Relaxed structures: Fd-3m Ge(100) on F-43m TmNiSb(100)

5 cells of Ge(100) on 4 of TmNiSb(100), with [031] along [01-1]; the film is strained by −1.5% and −1.5% in the plane and +1.5% along its normal. The learned potential PET-MAD placed the film on the substrate, for up to three pairs of terminations. DFT then relaxed up to 6 Å on each side of the interface, with the rest of the substrate held and the rest of the film rigid, and the same atoms of each slab alone.

The interface (Ge80H10Ni32Sb32Tm32), relaxed in r2SCAN+rVV10:
186
Lattice="0 8.8151 0 -8.8151 0 0 0 0 61.44" pbc="T T F"
Ni -4.406 2.207 6.538
Ni -8.814 6.614 6.538
Sb -4.411 0.014 7.731
Sb -4.41 4.398 7.728
Sb -0.003 4.422 7.731
Sb -0.002 8.805 7.728
Tm -6.696 2.208 7.757
Tm -2.122 2.207 7.758
Tm -6.53 6.614 7.758
Tm -2.289 6.615 7.757
Ni -6.611 0.003 9.346
Ni -2.204 0.002 9.346
Ni -6.612 4.41 9.346
Ni -2.203 4.411 9.346
Tm -4.409 0.007 10.919
Sb -6.622 2.205 10.915
Sb -2.198 2.204 10.915
Tm -4.409 4.402 10.919
Tm -0.002 4.415 10.919
Sb -6.606 6.612 10.915
Sb -2.214 6.612 10.915
Tm -0.001 8.809 10.919
Ni -4.408 2.204 12.51
Ni 0 2.204 12.51
Ni -4.408 6.611 12.51
Ni 0 6.611 12.51
Sb -4.408 0 14.068
Sb 0 0 14.068
Tm -6.611 2.204 14.068
Tm -2.204 2.204 14.068
Sb -4.408 4.408 14.068
Sb 0 4.408 14.068
Tm -6.611 6.611 14.068
Tm -2.204 6.611 14.068
Ni -6.611 0 15.626
Ni -2.204 0 15.626
Ni -6.611 4.408 15.626
Ni -2.204 4.408 15.626
Tm -4.408 0 17.184
Tm 0 0 17.184
Sb -6.611 2.204 17.184
Sb -2.204 2.204 17.184
Tm -4.408 4.408 17.184
Tm 0 4.408 17.184
Sb -6.611 6.611 17.184
Sb -2.204 6.611 17.184
Ni -4.408 2.204 18.743
Ni 0 2.204 18.743
Ni -4.408 6.611 18.743
Ni 0 6.611 18.743
Sb -4.408 0 20.301
Sb 0 0 20.301
Tm -6.611 2.204 20.301
Tm -2.204 2.204 20.301
Sb -4.408 4.408 20.301
Sb 0 4.408 20.301
Tm -6.611 6.611 20.301
Tm -2.204 6.611 20.301
Ni -6.611 0 21.86
Ni -2.204 0 21.86
Ni -6.611 4.408 21.86
Ni -2.204 4.408 21.86
Tm -4.408 0 23.418
Tm 0 0 23.418
Sb -6.611 2.204 23.418
Sb -2.204 2.204 23.418
Tm -4.408 4.408 23.418
Tm 0 4.408 23.418
Sb -6.611 6.611 23.418
Sb -2.204 6.611 23.418
Ni -4.408 2.204 24.976
Ni 0 2.204 24.976
Ni -4.408 6.611 24.976
Ni 0 6.611 24.976
Tm -6.629 2.2 26.536
Tm -2.191 2.207 26.536
Tm -6.616 6.611 26.495
Tm -2.204 6.616 26.5
Sb -4.408 0.018 26.565
Sb -4.411 4.391 26.564
Sb -0.005 4.412 26.568
Sb 0.001 8.813 26.579
Ni -2.179 0.022 28.098
Ni -6.635 4.393 28.086
Ni -2.191 4.419 28.097
Ni -6.641 8.81 28.097
Sb -6.485 6.611 29.509
Sb -2.338 6.62 29.518
Tm -4.398 0.232 29.721
Sb -6.75 2.182 29.68
Sb -2.074 2.24 29.679
Tm -4.436 4.203 29.727
Tm -8.796 4.66 29.804
Tm -0.029 8.567 29.854
Ni -4.417 6.628 30.835
Ni -8.808 2.254 31.251
Ge -1.409 0.687 32.303
Ge -8.757 6.489 32.269
Ge -7.506 3.89 32.363
Ge -5.058 7.965 32.515
Ge -3.802 5.359 32.554
Ge -3.459 0.494 33.748
Ge -0.058 2.269 33.73
Ge -5.432 4.029 33.761
Ge -1.779 5.815 33.799
Ge -7.074 7.51 33.781
Ge -7.909 0.523 35.164
Ge -4.446 2.256 35.158
Ge -0.984 3.997 35.199
Ge -6.233 5.773 35.28
Ge -2.621 7.578 35.264
Ge -6.177 1.371 36.64
Ge -2.719 3.134 36.649
Ge -8.023 4.869 36.655
Ge -4.424 6.672 36.651
Ge -0.844 8.466 36.654
Ge -1.791 1.377 38.077
Ge -7.08 3.14 38.077
Ge -3.554 4.903 38.077
Ge -0.028 6.666 38.077
Ge -5.317 8.429 38.077
Ge -3.554 0.496 39.513
Ge -0.028 2.259 39.513
Ge -5.317 4.022 39.513
Ge -1.791 5.785 39.513
Ge -7.08 7.548 39.513
Ge -7.962 0.496 40.948
Ge -4.436 2.259 40.948
Ge -0.91 4.022 40.948
Ge -6.199 5.785 40.948
Ge -2.672 7.548 40.948
Ge -6.199 1.377 42.383
Ge -2.672 3.14 42.383
Ge -7.962 4.903 42.383
Ge -4.436 6.666 42.383
Ge -0.91 8.429 42.383
Ge -1.791 1.377 43.818
Ge -7.08 3.14 43.818
Ge -3.554 4.903 43.818
Ge -0.028 6.666 43.818
Ge -5.317 8.429 43.818
Ge -3.554 0.496 45.253
Ge -0.028 2.259 45.253
Ge -5.317 4.022 45.253
Ge -1.791 5.785 45.253
Ge -7.08 7.548 45.253
Ge -7.962 0.496 46.688
Ge -4.436 2.259 46.688
Ge -0.91 4.022 46.688
Ge -6.199 5.785 46.688
Ge -2.672 7.548 46.688
Ge -6.199 1.377 48.123
Ge -2.672 3.14 48.123
Ge -7.962 4.903 48.123
Ge -4.436 6.666 48.123
Ge -0.91 8.429 48.123
Ge -1.787 1.379 49.559
Ge -7.076 3.142 49.559
Ge -3.55 4.905 49.559
Ge -0.024 6.668 49.559
Ge -5.313 8.431 49.559
Ge -3.548 0.494 50.996
Ge -0.022 2.257 50.996
Ge -5.311 4.02 50.996
Ge -1.785 5.783 50.996
Ge -7.074 7.546 50.996
Ge -7.954 0.495 52.423
Ge -4.428 2.258 52.423
Ge -0.902 4.021 52.423
Ge -6.191 5.784 52.423
Ge -2.665 7.547 52.423
Ge -6.192 1.384 53.819
Ge -2.666 3.147 53.819
Ge -7.955 4.91 53.819
Ge -4.429 6.673 53.819
Ge -0.903 8.436 53.819
H -5.67 0.328 54.775
H -1.443 0.682 54.757
H -2.144 2.091 54.775
H -6.732 2.446 54.757
H -7.433 3.854 54.775
H -3.206 4.209 54.757
H -3.907 5.617 54.775
H -8.495 5.972 54.757
H -0.381 7.38 54.775
H -4.969 7.735 54.757

The strained slab of Fd-3m Ge(100) alone (Ge80H10), relaxed in r2SCAN+rVV10:
90
Lattice="0 8.8151 0 -8.8151 0 0 0 0 35.84" pbc="T T F"
Ge -5.533 0.05 6.626
Ge -1.641 0.87 6.62
Ge -4.01 5.681 6.859
Ge -6.661 2.205 7.374
Ge -0.534 7.592 7.446
Ge -3.591 0.498 8.186
Ge -0.148 2.12 8.201
Ge -5.201 3.986 8.21
Ge -1.965 5.769 8.227
Ge -7.035 7.668 8.229
Ge -0.917 4.013 9.604
Ge -6.252 5.775 9.6
Ge -4.33 2.251 9.721
Ge -2.819 7.584 9.733
Ge -7.976 0.507 9.809
Ge -6.152 1.405 11.144
Ge -7.996 4.896 11.087
Ge -4.529 6.625 11.141
Ge -0.984 8.417 11.147
Ge -2.63 3.177 11.151
Ge -1.818 1.377 12.566
Ge -7.107 3.14 12.566
Ge -3.581 4.903 12.566
Ge -0.055 6.666 12.566
Ge -5.345 8.429 12.566
Ge -3.581 0.496 14.001
Ge -0.055 2.259 14.001
Ge -5.345 4.022 14.001
Ge -1.818 5.785 14.001
Ge -7.107 7.548 14.001
Ge -7.989 0.496 15.436
Ge -4.463 2.259 15.436
Ge -0.937 4.022 15.436
Ge -6.226 5.785 15.436
Ge -2.7 7.548 15.436
Ge -6.226 1.377 16.871
Ge -2.7 3.14 16.871
Ge -7.989 4.903 16.871
Ge -4.463 6.666 16.871
Ge -0.937 8.429 16.871
Ge -1.818 1.377 18.306
Ge -7.107 3.14 18.306
Ge -3.581 4.903 18.306
Ge -0.055 6.666 18.306
Ge -5.345 8.429 18.306
Ge -3.581 0.496 19.741
Ge -0.055 2.259 19.741
Ge -5.345 4.022 19.741
Ge -1.818 5.785 19.741
Ge -7.107 7.548 19.741
Ge -7.989 0.496 21.177
Ge -4.463 2.259 21.177
Ge -0.937 4.022 21.177
Ge -6.226 5.785 21.177
Ge -2.7 7.548 21.177
Ge -6.226 1.377 22.612
Ge -2.7 3.14 22.612
Ge -7.989 4.903 22.612
Ge -4.463 6.666 22.612
Ge -0.937 8.429 22.612
Ge -1.814 1.379 24.047
Ge -7.104 3.142 24.047
Ge -3.577 4.905 24.047
Ge -0.051 6.668 24.047
Ge -5.34 8.431 24.047
Ge -3.575 0.494 25.484
Ge -0.049 2.257 25.484
Ge -5.338 4.02 25.484
Ge -1.812 5.783 25.484
Ge -7.101 7.546 25.484
Ge -7.981 0.495 26.912
Ge -4.455 2.258 26.912
Ge -0.929 4.021 26.912
Ge -6.218 5.784 26.912
Ge -2.692 7.547 26.912
Ge -6.22 1.384 28.307
Ge -2.694 3.147 28.307
Ge -7.983 4.91 28.307
Ge -4.457 6.673 28.307
Ge -0.931 8.436 28.307
H -1.47 0.683 29.245
H -6.759 2.446 29.245
H -3.233 4.209 29.245
H -8.522 5.972 29.245
H -4.996 7.735 29.245
H -5.698 0.328 29.263
H -2.171 2.091 29.263
H -7.461 3.854 29.263
H -3.934 5.617 29.263
H -0.408 7.38 29.263
